Relaxed crystal structures

Sr2Ga2O5 (Pbca), relaxed in HSE06:
{"group": "Pbca", "cell": {"a": 9.672, "b": 10.766, "c": 9.972}, "sites": [["Sr", "8c", 0.0065, 0.2495, 0.0059], ["Sr", "8c", 0.2489, 0.2304, 0.2465], ["Ga", "8c", 0.0375, 0.0295, 0.7366], ["Ga", "8c", 0.2318, 0.5031, 0.9649], ["O", "8c", 0.0118, 0.6902, 0.7308], ["O", "8c", 0.0912, 0.0628, 0.3559], ["O", "8c", 0.1104, 0.562, 0.3796], ["O", "8c", 0.1879, 0.071, 0.6252], ["O", "8c", 0.2428, 0.6715, 0.9875]]}

Sr3Ga2O6 (I4/mmm), relaxed in HSE06:
{"group": "I4/mmm", "cell": {"a": 3.848, "c": 20.176}, "sites": [["Sr", "2a", 0, 0, 0], ["Sr", "4e", 0, 0, 0.1817], ["Ga", "4e", 0, 0, 0.3958], ["O", "4e", 0, 0, 0.3035], ["O", "8g", 0, 0.5, 0.0844]]}

Sr3Ga2O6 (P21/c), relaxed in HSE06:
{"group": "P2_1/c", "cell": {"a": 6.744, "b": 5.247, "c": 12.54, "beta": 120.71}, "sites": [["Sr", "2a", 0, 0, 0], ["Sr", "4e", 0.4595, 0.0426, 0.3535], ["Ga", "4e", 0.0219, 0.5859, 0.183], ["O", "4e", 0.0393, 0.2323, 0.1981], ["O", "4e", 0.2728, 0.7358, 0.1893], ["O", "4e", 0.757, 0.6688, 1.0358]]}

Sr3Ga2O6 (R-3), relaxed in HSE06:
{"group": "R-3", "cell": {"a": 11.453, "c": 14.146}, "sites": [["Sr", "3a", 0, 0, 0], ["Sr", "6c", 0, 0, 0.2419], ["Sr", "9e", 0.5, 0, 0], ["Sr", "9d", 0.5, 0, 0.5], ["Ga", "18f", 0.1659, 0.8566, 0.5651], ["O", "18f", 0.2797, 0.0283, 0.517], ["O", "18f", 0.101, 0.8794, 0.6772], ["O", "18f", 0.2755, 0.7863, 0.5448]]}

Sr3Ga2O6 (R-3c), relaxed in HSE06:
{"group": "R-3c", "cell": {"a": 11.458, "c": 28.156}, "sites": [["Sr", "6a", 0, 0, 0.25], ["Sr", "12c", 0, 0, 0.1277], ["Sr", "18d", 0.5, 0, 0], ["Sr", "18e", 0.4832, 0, 0.25], ["Ga", "36f", 0.025, 0.5033, 0.1346], ["O", "36f", 0.0327, 0.2785, 0.0137], ["O", "36f", 0.061, 0.1781, 0.6883], ["O", "36f", 0.0836, 0.2269, 0.9119]]}

Sr3Ti2O7 (I4/mmm), relaxed in HSE06:
{"group": "I4/mmm", "cell": {"a": 3.893, "c": 20.285}, "sites": [["Sr", "2a", 0, 0, 0], ["Sr", "4e", 0, 0, 0.1843], ["Ti", "4e", 0, 0, 0.4025], ["O", "4e", 0, 0, 0.3069], ["O", "8g", 0, 0.5, 0.0962], ["O", "2b", 0, 0, 0.5]]}
